Relaxed structures from a DFT study of C on Si's site near the interface of nitrided SiO2 on the polar faces of 4H-SiC

They can include metastable forms and reference structures, such as a clean host or a free molecule. Learned potentials proposed many of the starting structures, and made any amorphous part.

A periodic cell (C84H3N13O62Si121, charge -1, net moment 1 μB), relaxed in r2SCAN:
283
Lattice="11.0972 0 0 -0.4268 11.089 0 -0.4669 -0.38 26.8402" pbc="T T T"
C 7.982 0.702 0.551
C 2.02 2.062 0.719
C 3.284 7.292 0.707
C 0.204 7.948 0.702
C 10.124 2.945 0.805
C 6.337 6.519 0.77
N 5 1.385 0.927
C 1.212 5.059 0.872
N 8.37 8.791 0.901
N 5.399 9.567 0.868
N 2.445 10.251 0.946
N 10.538 10.972 0.908
N 7.088 3.61 0.982
N 4.189 4.29 0.982
N 9.248 5.824 1.016
Si 9.72 1.144 1.318
Si 5.023 7.858 1.289
Si 1.989 8.553 1.347
Si 10.044 9.29 1.312
Si 7.094 10.015 1.263
Si 1.571 0.326 1.372
Si 6.68 1.901 1.369
Si 3.752 2.591 1.37
Si 0.757 3.336 1.432
Si 2.939 5.521 1.437
Si 8.048 7.079 1.418
Si 4.139 10.762 1.373
Si 8.774 4.132 1.45
Si 5.84 4.779 1.451
Si -0.16 6.247 1.485
C 9.677 1.135 3.223
C 4.991 7.776 3.206
C 1.987 8.506 3.246
C 10.127 9.24 3.226
C 7.126 10.033 3.193
C 1.575 0.386 3.256
C 6.7 1.863 3.26
C 3.705 2.594 3.264
C 0.743 3.334 3.3
C 8.832 4.089 3.318
C 5.852 4.827 3.318
C 2.878 5.569 3.304
C -0.122 6.286 3.337
C 7.976 7.057 3.291
C 4.139 10.737 3.258
Si 6.273 0.143 3.877
Si 3.283 0.873 3.892
Si 0.297 1.604 3.89
Si 8.4 2.355 3.891
Si 5.412 3.09 3.917
Si 2.451 3.832 3.918
Si 10.55 4.558 3.939
Si 7.557 5.328 3.931
Si 4.582 6.064 3.91
Si 1.588 6.793 3.911
Si 9.688 7.54 3.915
Si 6.702 8.299 3.865
Si 3.707 9.012 3.866
Si 0.721 9.755 3.891
Si 8.838 10.486 3.854
C 6.278 0.137 5.784
C 3.292 0.876 5.788
C 0.3 1.611 5.782
C 8.408 2.349 5.791
C 5.409 3.088 5.822
C 2.448 3.84 5.801
C 10.567 4.556 5.834
C 7.561 5.319 5.816
C 4.584 6.065 5.799
C 1.592 6.8 5.806
C 9.698 7.538 5.807
C 6.7 8.282 5.775
C 3.716 9.006 5.777
C 0.736 9.764 5.807
C 8.84 10.48 5.761
Si 1.592 0.414 6.432
Si 9.688 1.111 6.393
Si 6.698 1.859 6.418
Si 3.688 2.591 6.444
Si 0.763 3.312 6.438
Si 8.841 4.078 6.412
Si 5.848 4.82 6.426
Si 2.879 5.57 6.414
Si -0.119 6.3 6.417
Si 7.984 7.049 6.42
Si 4.999 7.786 6.415
Si 2.012 8.527 6.424
Si 10.125 9.267 6.417
Si 7.132 9.998 6.404
Si 4.143 10.732 6.408
C 1.635 0.564 8.349
C 9.676 1.105 8.275
C 6.671 1.868 8.309
C 0.871 3.21 8.348
C 8.856 4.077 8.286
C 5.831 4.799 8.316
C 2.881 5.58 8.295
C -0.116 6.286 8.295
C 7.987 7.044 8.316
C 4.995 7.781 8.312
C 2.002 8.551 8.324
C 10.145 9.283 8.312
C 7.128 9.996 8.303
C 4.144 10.726 8.307
C 3.542 2.547 8.356
Si -0.094 -0.055 8.94
Si 7.969 0.633 8.933
Si 4.944 1.366 8.94
C 2.038 2.081 8.888
Si 10.134 2.812 8.873
Si 7.134 3.586 8.934
Si 1.195 5.061 8.898
Si 9.277 5.8 8.931
Si 6.266 6.541 8.943
Si 8.422 8.784 8.939
Si 5.423 9.498 8.944
Si 4.1 4.308 8.953
Si 3.288 7.302 8.956
Si 0.303 8.024 8.951
Si 2.432 10.292 8.955
C 2.028 2.096 10.534
C 10.079 2.838 10.719
C -0.116 -0.087 10.84
C 7.982 0.637 10.831
C 4.987 1.367 10.829
C 7.134 3.601 10.828
C 1.167 5.119 10.755
C 9.273 5.805 10.834
C 6.274 6.55 10.84
C 8.414 8.785 10.835
C 5.413 9.49 10.847
C 4.143 4.34 10.856
C 3.279 7.281 10.863
C 0.281 8.027 10.859
C 2.426 10.239 10.861
Si 0.74 3.332 11.096
Si 1.593 0.421 11.44
Si 9.703 1.151 11.436
Si 6.694 1.876 11.435
Si 3.683 2.602 11.4
Si 8.863 4.066 11.43
Si 7.991 7.051 11.434
Si 5.863 4.827 11.472
Si 2.842 5.551 11.489
Si -0.118 6.284 11.481
Si 4.985 7.758 11.491
Si 1.985 8.505 11.484
Si 10.119 9.288 11.472
Si 7.118 10.004 11.454
Si 4.139 10.731 11.461
C 0.764 3.3 12.832
C 9.724 1.172 13.336
C 6.682 1.886 13.307
C 3.678 2.606 13.33
C 8 7.06 13.302
C 7.111 10.011 13.345
C 8.907 4.05 13.35
C 5.906 4.834 13.39
C 2.829 5.506 13.428
C -0.122 6.251 13.437
C 4.971 7.725 13.417
C 1.97 8.49 13.373
C 10.113 9.315 13.385
C 4.139 10.713 13.351
C 1.597 0.426 13.457
Si 6.254 0.162 13.943
Si 0.364 1.833 13.879
Si 8.406 2.361 13.921
Si 2.221 3.733 13.868
Si -0.359 4.372 13.859
Si 7.668 5.331 13.92
Si 3.687 8.987 13.928
Si 8.806 10.556 13.947
Si 3.331 0.891 13.98
Si 5.413 3.128 13.967
Si 9.681 7.583 13.951
Si 6.702 8.264 13.973
Si 4.555 5.967 14.052
Si 1.57 6.735 14.079
Si 0.72 9.754 14.054
C 0.739 3.302 15.161
O 7.959 5.452 15.539
H 6.715 8.256 15.455
O 3.627 0.977 15.614
O 8.381 2.198 15.566
O 3.493 8.949 15.556
O 8.548 10.743 15.586
N 6.294 0.414 15.691
N 5.355 3.109 15.736
O 4.556 5.694 15.7
N 9.513 7.779 15.668
N 0.739 9.444 15.813
N 1.634 6.807 15.865
Si 7.916 0.761 16.192
Si 5.044 1.469 16.28
H 0.712 3.289 16.25
Si 2.134 8.451 16.289
Si 8.992 6.324 16.429
Si 5.009 4.5 16.723
O 10.363 5.452 16.713
Si -0.618 8.788 16.693
Si 0.614 6.27 17.181
O 6.127 5.169 17.708
O 0.032 7.7 17.726
O 7.911 0.876 17.773
O 3.917 3.941 17.832
O 8.224 6.778 17.75
O 2.588 8.444 17.821
O 9.761 9.7 17.826
O 4.893 1.522 17.9
Si 6.876 6.349 18.517
O 1.161 5.672 18.613
Si 3.993 2.596 18.75
O 5.954 7.675 18.69
O 0.279 0.66 18.825
O 2.507 2.003 18.967
Si 10.008 10.478 19.216
Si 7.618 0.389 19.276
O 6.026 10.342 19.322
Si 2.465 8.867 19.359
O 2.077 10.437 19.383
Si 1.717 0.753 19.573
Si 5.535 8.838 19.741
O 8.999 -0.239 19.788
O 7.433 5.811 19.929
Si 0.677 6.389 20.029
O 3.945 8.779 19.993
O 7.407 1.738 20.137
O 10.135 6.224 20.116
O 1.427 7.851 20.093
O 4.624 2.804 20.215
O -0.379 9.819 20.558
Si 8.799 5.525 20.753
O 8.922 3.895 20.864
O 6.226 8.449 21.141
O 1.404 0.879 21.172
Si 7.912 2.713 21.343
O 1.182 5.669 21.395
Si 5.121 2.619 21.741
Si 0.202 10.683 21.831
O 6.54 3.393 21.898
O 5.441 1.078 22.153
O 8.56 6.141 22.217
O 7.591 10.426 22.156
O 8.642 1.837 22.497
Si 6.6 9.207 22.505
O 3.974 3.122 22.746
O 10.514 0.047 22.771
O 1.26 9.917 22.79
Si 8.959 0.33 23.008
Si 1.282 5.791 23.003
O 5.302 9.813 23.244
O 2.333 6.932 23.448
Si 5.279 0.244 23.535
O 1.826 4.377 23.536
Si 7.722 6.608 23.499
O 7.33 8.162 23.451
O 6.39 5.704 23.67
O -0.11 6.128 23.738
O 3.714 0.238 23.854
Si 3.175 3.663 24.037
Si 2.033 10.369 24.154
O 8.609 0.007 24.569
O 4.582 7.317 24.679
O 6.139 0.869 24.774
O 4.191 4.681 24.773
Si 5.289 5.863 24.837
O 8.63 6.535 24.81
Si 2.987 7.531 24.795
O 2.58 9.071 24.917
O 1.5 0.139 25.115
O 2.634 2.536 25.06
Si 10.12 6.05 25.109
O -0.065 2.155 25.204
O 8.267 2.364 25.346
Si 7.597 0.864 25.529
O 9.975 4.465 25.456
Si 1.412 1.656 25.69
Si 9.729 2.909 25.834
O 2.52 6.716 26.123
O -0.297 7.146 26.126
O 6.118 5.868 26.213
H 0.79 4.689 26.622

A periodic cell (C84H3N13O62Si121, charge -2), relaxed in r2SCAN:
283
Lattice="11.0972 0 0 -0.4268 11.089 0 -0.4669 -0.38 26.8402" pbc="T T T"
C 7.98 0.702 0.549
C 2.017 2.064 0.719
C 3.284 7.293 0.709
C 0.203 7.95 0.704
C 10.122 2.947 0.805
C 6.336 6.522 0.772
N 4.998 1.388 0.923
C 1.211 5.06 0.87
N 8.368 8.794 0.9
N 5.396 9.567 0.863
N 2.442 10.252 0.943
N 10.536 10.973 0.909
N 7.084 3.612 0.977
N 4.186 4.292 0.981
N 9.247 5.825 1.011
Si 9.716 1.149 1.319
Si 5.02 7.861 1.291
Si 1.989 8.553 1.349
Si 10.042 9.29 1.315
Si 7.089 10.02 1.263
Si 1.569 0.326 1.376
Si 6.681 1.901 1.373
Si 3.75 2.591 1.372
Si 0.754 3.338 1.431
Si 2.935 5.523 1.439
Si 8.049 7.082 1.42
Si 4.139 10.765 1.377
Si 8.772 4.13 1.454
Si 5.839 4.781 1.452
Si -0.161 6.247 1.488
C 9.675 1.136 3.223
C 4.989 7.778 3.207
C 1.985 8.508 3.247
C 10.125 9.239 3.224
C 7.125 10.036 3.192
C 1.575 0.388 3.256
C 6.699 1.865 3.261
C 3.703 2.596 3.264
C 0.742 3.335 3.299
C 8.831 4.09 3.319
C 5.852 4.829 3.316
C 2.876 5.571 3.304
C -0.124 6.288 3.337
C 7.974 7.058 3.289
C 4.139 10.738 3.26
Si 6.272 0.145 3.874
Si 3.283 0.874 3.891
Si 0.296 1.602 3.89
Si 8.4 2.356 3.887
Si 5.411 3.091 3.917
Si 2.452 3.833 3.918
Si 10.547 4.561 3.938
Si 7.557 5.329 3.93
Si 4.582 6.065 3.911
Si 1.586 6.795 3.909
Si 9.686 7.541 3.915
Si 6.704 8.3 3.866
Si 3.706 9.014 3.865
Si 0.719 9.758 3.892
Si 8.84 10.486 3.855
C 6.282 0.135 5.783
C 3.294 0.876 5.788
C 0.303 1.612 5.782
C 8.411 2.348 5.79
C 5.411 3.087 5.822
C 2.45 3.84 5.801
C 10.569 4.555 5.833
C 7.563 5.318 5.816
C 4.586 6.065 5.799
C 1.595 6.799 5.805
C 9.7 7.537 5.807
C 6.703 8.281 5.774
C 3.719 9.005 5.777
C 0.739 9.763 5.806
C 8.843 10.48 5.761
Si 1.594 0.414 6.433
Si 9.692 1.11 6.393
Si 6.701 1.858 6.417
Si 3.691 2.591 6.445
Si 0.765 3.313 6.437
Si 8.843 4.077 6.412
Si 5.85 4.82 6.427
Si 2.881 5.569 6.415
Si -0.117 6.3 6.417
Si 7.985 7.049 6.421
Si 5.003 7.785 6.415
Si 2.014 8.526 6.423
Si 10.127 9.267 6.418
Si 7.136 9.997 6.402
Si 4.146 10.731 6.408
C 9.677 1.106 8.277
C 6.672 1.869 8.308
C 0.872 3.211 8.348
C 8.856 4.077 8.286
C 5.831 4.8 8.318
C 2.881 5.581 8.297
C -0.115 6.286 8.296
C 7.987 7.044 8.318
C 4.996 7.782 8.312
C 2.003 8.551 8.322
C 10.146 9.284 8.314
C 7.129 9.997 8.302
C 4.145 10.727 8.307
C 1.636 0.564 8.35
C 3.543 2.548 8.357
Si -0.093 -0.054 8.943
Si 7.968 0.633 8.935
Si 4.946 1.367 8.94
C 2.038 2.083 8.89
Si 10.135 2.814 8.876
Si 7.135 3.587 8.934
Si 1.195 5.061 8.901
Si 9.278 5.801 8.932
Si 6.266 6.542 8.944
Si 8.423 8.785 8.939
Si 5.423 9.5 8.946
Si 4.1 4.308 8.954
Si 3.288 7.304 8.958
Si 0.304 8.025 8.951
Si 2.432 10.292 8.955
C 2.026 2.1 10.533
C 10.081 2.842 10.722
C -0.115 -0.084 10.843
C 7.982 0.638 10.831
C 4.989 1.369 10.828
C 7.134 3.603 10.828
C 1.165 5.119 10.76
C 9.272 5.807 10.834
C 6.273 6.553 10.842
C 8.413 8.788 10.836
C 5.412 9.493 10.849
C 4.141 4.341 10.858
C 3.28 7.282 10.863
C 0.281 8.03 10.859
C 2.425 10.238 10.859
Si 0.74 3.333 11.104
Si 1.6 0.425 11.444
Si 9.701 1.155 11.438
Si 6.695 1.877 11.435
Si 3.68 2.598 11.403
Si 8.863 4.067 11.433
Si 7.993 7.053 11.435
Si 5.863 4.827 11.472
Si 2.84 5.554 11.491
Si -0.118 6.287 11.483
Si 4.983 7.761 11.491
Si 1.986 8.506 11.485
Si 10.12 9.289 11.473
Si 7.117 10.007 11.453
Si 4.136 10.733 11.463
C 0.767 3.294 12.841
C 9.723 1.172 13.337
C 6.681 1.885 13.309
C 3.678 2.607 13.332
C 8 7.061 13.305
C 7.114 10.011 13.347
C 8.908 4.05 13.354
C 5.906 4.833 13.391
C 2.83 5.506 13.429
C -0.121 6.249 13.438
C 4.972 7.724 13.418
C 1.97 8.49 13.377
C 10.114 9.315 13.389
C 4.14 10.711 13.354
C 1.598 0.426 13.457
Si 6.253 0.16 13.94
Si 0.363 1.824 13.894
Si 8.406 2.361 13.915
Si 2.225 3.733 13.879
Si -0.357 4.369 13.861
Si 7.667 5.331 13.917
Si 9.682 7.583 13.944
Si 3.688 8.986 13.925
Si 8.809 10.557 13.949
Si 3.331 0.892 13.972
Si 5.41 3.127 13.963
Si 6.702 8.264 13.972
Si 4.556 5.967 14.05
Si 1.57 6.733 14.073
Si 0.72 9.759 14.054
C 0.741 3.299 15.17
O 7.956 5.451 15.541
H 6.716 8.255 15.455
O 3.625 0.976 15.612
O 8.379 2.198 15.564
O 3.498 8.941 15.557
O 8.544 10.741 15.591
N 6.293 0.412 15.692
N 5.356 3.107 15.737
O 4.559 5.699 15.704
N 9.519 7.775 15.668
N 0.744 9.442 15.818
N 1.632 6.802 15.867
Si 7.914 0.762 16.186
Si 5.042 1.467 16.273
H 0.713 3.288 16.26
Si 2.137 8.446 16.284
Si 8.991 6.324 16.425
Si 5.008 4.498 16.718
O 10.357 5.449 16.727
Si -0.614 8.784 16.69
Si 0.613 6.268 17.179
O 6.124 5.165 17.713
O 8.22 6.78 17.747
O 0.033 7.698 17.731
O 7.911 0.88 17.771
O 3.916 3.941 17.832
O 2.591 8.439 17.82
O 9.763 9.695 17.826
O 4.89 1.518 17.897
Si 6.873 6.349 18.512
O 1.16 5.67 18.615
Si 3.992 2.594 18.742
O 5.949 7.674 18.689
O 0.274 0.662 18.825
O 2.505 2.003 18.963
Si 10.006 10.476 19.212
Si 7.617 0.39 19.268
O 6.024 10.343 19.318
Si 2.464 8.866 19.354
O 2.072 10.436 19.378
Si 1.714 0.753 19.567
Si 5.532 8.839 19.737
O 8.996 -0.241 19.784
O 7.43 5.814 19.927
Si 0.675 6.391 20.026
O 3.942 8.784 19.993
O 7.405 1.737 20.134
O 10.131 6.226 20.116
O 1.427 7.852 20.094
O 4.619 2.799 20.212
O -0.382 9.821 20.557
Si 8.795 5.526 20.75
O 8.917 3.896 20.859
O 6.225 8.453 21.138
O 1.404 0.881 21.167
Si 7.907 2.713 21.339
O 1.176 5.672 21.394
Si 5.116 2.618 21.738
Si 0.201 10.687 21.829
O 6.535 3.393 21.892
O 5.441 1.079 22.151
O 8.556 6.138 22.215
O 7.594 10.425 22.154
O 8.637 1.838 22.492
Si 6.601 9.208 22.503
O 3.969 3.121 22.742
O 10.512 0.054 22.767
O 1.259 9.921 22.788
Si 8.956 0.332 23.01
Si 1.275 5.794 23.004
O 5.303 9.816 23.24
O 2.323 6.937 23.446
O 7.329 8.16 23.445
Si 5.281 0.246 23.537
O 1.825 4.38 23.529
Si 7.72 6.605 23.5
O 6.388 5.702 23.668
O -0.118 6.127 23.736
O 3.715 0.24 23.849
Si 3.17 3.663 24.036
Si 2.033 10.373 24.154
O 8.606 0.005 24.567
O 4.577 7.316 24.658
O 6.143 0.872 24.77
O 4.19 4.681 24.765
Si 5.285 5.865 24.836
O 8.629 6.534 24.808
Si 2.984 7.532 24.794
O 2.583 9.074 24.91
O 1.498 0.143 25.11
O 2.627 2.535 25.053
Si 10.117 6.048 25.115
O -0.069 2.152 25.198
O 8.27 2.362 25.341
O 9.972 4.462 25.448
Si 7.6 0.863 25.537
Si 1.407 1.658 25.696
Si 9.729 2.908 25.839
O 2.523 6.718 26.119
O -0.298 7.148 26.123
O 6.111 5.878 26.21
H 0.79 4.69 26.62

A periodic cell (C84H3N13O62Si121, charge -2), relaxed in r2SCAN:
283
Lattice="11.0972 0 0 -0.4268 11.089 0 -0.4669 -0.38 26.8402" pbc="T T T"
C 7.981 0.683 0.554
C 2.026 2.04 0.719
C 3.286 7.268 0.704
C 0.206 7.926 0.699
C 10.127 2.92 0.808
C 6.335 6.495 0.77
N 5.003 1.357 0.929
C 1.212 5.037 0.871
N 8.368 8.762 0.888
N 5.401 9.543 0.87
N 2.447 10.228 0.938
N 10.538 10.95 0.897
N 7.095 3.588 0.982
N 4.193 4.263 0.976
N 9.247 5.802 1.01
Si 9.727 1.113 1.33
Si 5.024 7.833 1.304
Si 1.993 8.529 1.347
Si 10.039 9.266 1.311
Si 7.098 9.983 1.273
Si 1.573 0.301 1.377
Si 6.675 1.885 1.377
Si 3.757 2.567 1.385
Si 0.762 3.312 1.447
Si 2.942 5.492 1.443
Si 8.045 7.053 1.423
Si 4.135 10.737 1.38
Si 8.776 4.116 1.458
Si 5.84 4.753 1.458
Si -0.162 6.226 1.486
C 1.572 0.353 3.249
C 9.68 1.114 3.223
C 4.992 7.752 3.208
C 1.992 8.472 3.227
C 10.118 9.214 3.208
C 7.124 10.009 3.192
C 6.703 1.839 3.259
C 3.706 2.567 3.268
C 0.746 3.309 3.302
C 8.835 4.067 3.318
C 5.853 4.803 3.316
C 2.882 5.541 3.301
C -0.122 6.26 3.328
C 7.976 7.032 3.288
C 4.137 10.713 3.255
Si 6.27 0.121 3.896
Si 3.275 0.845 3.917
Si 0.302 1.579 3.914
Si 8.403 2.332 3.914
Si 5.41 3.067 3.936
Si 2.451 3.804 3.937
Si 7.554 5.303 3.948
Si 4.583 6.041 3.924
Si 1.589 6.765 3.923
Si 9.688 7.513 3.923
Si 6.698 8.277 3.877
Si 3.705 8.986 3.881
Si 0.716 9.71 3.885
Si 8.836 10.466 3.862
Si 10.556 4.532 3.961
C 6.269 0.121 5.787
C 3.272 0.848 5.79
C 0.304 1.581 5.788
C 8.403 2.332 5.796
C 5.404 3.072 5.824
C 2.449 3.818 5.805
C 10.569 4.533 5.84
C 7.556 5.298 5.819
C 4.585 6.048 5.798
C 1.586 6.769 5.797
C 9.685 7.507 5.798
C 6.695 8.266 5.776
C 3.707 8.986 5.777
C 0.718 9.701 5.75
C 8.834 10.462 5.758
Si 9.696 1.096 6.409
Si 6.689 1.847 6.436
Si 8.846 4.06 6.432
Si 2.879 5.554 6.428
Si -0.12 6.279 6.437
Si 7.978 7.027 6.432
Si 4.991 7.771 6.428
Si 1.997 8.496 6.432
Si 10.12 9.234 6.42
Si 7.126 9.987 6.414
Si 4.125 10.72 6.425
Si 1.571 0.336 6.47
Si 3.681 2.564 6.472
Si 0.772 3.286 6.479
Si 5.843 4.803 6.455
C 1.539 0.223 8.248
C 9.684 1.093 8.276
C 6.664 1.864 8.318
C 3.602 2.614 8.347
C 8.867 4.065 8.296
C 5.839 4.814 8.331
C 2.9 5.599 8.279
C -0.118 6.298 8.304
C 7.975 7.027 8.319
C 5.002 7.778 8.315
C 2.016 8.483 8.321
C 10.087 9.229 8.305
C 7.12 9.992 8.303
C 4.127 10.716 8.309
C 0.899 3.307 8.364
Si -0.086 -0.118 8.893
Si 7.976 0.636 8.929
Si 4.909 1.375 8.934
Si 10.184 2.807 8.868
Si 7.132 3.593 8.935
Si 1.229 5.073 8.911
Si 9.286 5.797 8.931
Si 6.267 6.532 8.944
Si 3.294 7.284 8.945
Si 0.293 8.02 8.938
Si 8.405 8.76 8.933
Si 5.41 9.502 8.94
Si 2.384 10.249 8.909
Si 4.057 4.306 8.977
C 2.236 2.817 9.109
C 2.084 2.264 10.553
C 10.1 2.853 10.72
C -0.117 -0.077 10.811
C 7.986 0.649 10.83
C 4.977 1.388 10.835
C 7.142 3.611 10.835
C 1.168 5.164 10.771
C 9.276 5.816 10.839
C 6.284 6.566 10.846
C 8.416 8.794 10.834
C 5.415 9.503 10.845
C 2.43 10.244 10.836
C 4.17 4.375 10.878
C 3.286 7.295 10.864
C 0.279 8.047 10.858
Si 0.749 3.39 11.132
Si 1.608 0.47 11.331
Si 9.719 1.16 11.415
Si 6.691 1.886 11.427
Si 3.701 2.657 11.442
Si 8.873 4.074 11.424
Si 7.996 7.066 11.432
Si 7.121 10.015 11.444
Si 4.129 10.746 11.441
Si 5.875 4.846 11.476
Si 2.852 5.568 11.491
Si -0.117 6.312 11.48
Si 4.989 7.771 11.485
Si 1.987 8.529 11.469
Si 10.126 9.314 11.456
C 0.748 3.34 12.863
C 9.728 1.188 13.329
C 6.684 1.9 13.307
C 8.004 7.077 13.307
C 7.113 10.027 13.341
C 4.136 10.732 13.344
C 3.688 2.634 13.366
C 8.907 4.067 13.356
C 5.914 4.853 13.406
C 2.831 5.528 13.443
C 4.973 7.744 13.42
C 1.971 8.511 13.371
C 10.115 9.334 13.381
C 1.599 0.452 13.452
C -0.125 6.274 13.451
Si 6.253 0.176 13.931
Si 0.368 1.851 13.873
Si 8.411 2.375 13.914
Si 2.216 3.757 13.886
Si -0.366 4.395 13.885
Si 7.671 5.348 13.923
Si 9.684 7.606 13.948
Si 3.687 9.008 13.921
Si 8.809 10.574 13.933
Si 3.327 0.91 13.98
Si 5.423 3.146 13.975
Si 6.703 8.283 13.968
Si 0.724 9.786 14.035
Si 4.558 5.986 14.055
Si 1.571 6.759 14.074
C 0.735 3.32 15.186
O 7.963 5.471 15.548
H 6.72 8.277 15.452
O 3.632 0.984 15.621
O 8.384 2.208 15.563
O 3.496 8.972 15.555
O 8.556 10.754 15.581
N 6.297 0.421 15.689
O 4.562 5.705 15.711
N 9.514 7.801 15.672
N 5.372 3.116 15.752
N 0.738 9.47 15.812
N 1.636 6.833 15.869
Si 7.92 0.769 16.177
Si 5.05 1.475 16.276
H 0.714 3.298 16.276
Si 2.133 8.481 16.278
Si 8.997 6.346 16.427
Si 5.017 4.507 16.723
O 10.365 5.474 16.726
Si -0.613 8.808 16.686
Si 0.618 6.297 17.174
O 6.134 5.171 17.719
O 0.034 7.723 17.733
O 7.918 0.878 17.766
O 3.927 3.949 17.843
O 8.234 6.79 17.759
O 2.584 8.48 17.818
O 9.759 9.715 17.827
O 4.897 1.521 17.904
Si 6.885 6.353 18.514
O 1.167 5.69 18.608
Si 4.005 2.6 18.747
O 5.961 7.678 18.691
O 0.293 0.667 18.829
O 2.517 2.016 18.988
Si 10.014 10.489 19.212
Si 7.626 0.397 19.265
O 6.04 10.344 19.328
Si 2.471 8.879 19.358
O 2.091 10.451 19.418
Si 1.725 0.765 19.584
Si 5.542 8.84 19.737
O 9.011 -0.213 19.795
O 7.439 5.815 19.932
Si 0.685 6.4 20.021
O 3.952 8.783 19.991
O 7.407 1.743 20.134
O 10.142 6.23 20.122
O 1.437 7.86 20.1
O 4.639 2.803 20.217
O -0.379 9.824 20.556
Si 8.806 5.526 20.749
O 8.928 3.895 20.865
O 6.226 8.444 21.142
O 1.395 0.89 21.183
Si 7.919 2.709 21.34
O 1.188 5.669 21.386
Si 5.131 2.609 21.739
Si 0.203 10.683 21.829
O 6.549 3.383 21.909
O 5.449 1.067 22.152
O 8.566 6.134 22.218
O 7.598 10.414 22.156
O 8.65 1.828 22.491
Si 6.604 9.198 22.504
O 3.983 3.103 22.747
O 10.518 0.035 22.782
O 1.264 9.911 22.784
Si 8.961 0.321 23.008
Si 1.285 5.777 22.993
O 5.31 9.805 23.248
O 2.332 6.919 23.445
Si 5.283 0.235 23.535
O 1.833 4.363 23.52
Si 7.727 6.597 23.498
O 7.332 8.151 23.451
O 6.397 5.691 23.669
O -0.108 6.103 23.733
O 3.718 0.225 23.851
Si 3.177 3.649 24.032
Si 2.037 10.357 24.149
O 8.604 -0.004 24.568
O 4.587 7.305 24.661
O 6.137 0.861 24.777
O 4.194 4.669 24.765
Si 5.291 5.851 24.832
O 8.636 6.522 24.808
Si 2.991 7.516 24.79
O 2.581 9.056 24.91
O 1.504 0.126 25.111
O 2.634 2.524 25.056
Si 10.124 6.029 25.107
O -0.059 2.143 25.212
O 8.27 2.346 25.349
Si 7.595 0.848 25.535
O 9.971 4.446 25.453
Si 1.418 1.641 25.695
Si 9.73 2.891 25.84
O 2.54 6.694 26.115
O -0.287 7.123 26.12
O 6.113 5.856 26.21
H 0.791 4.662 26.621
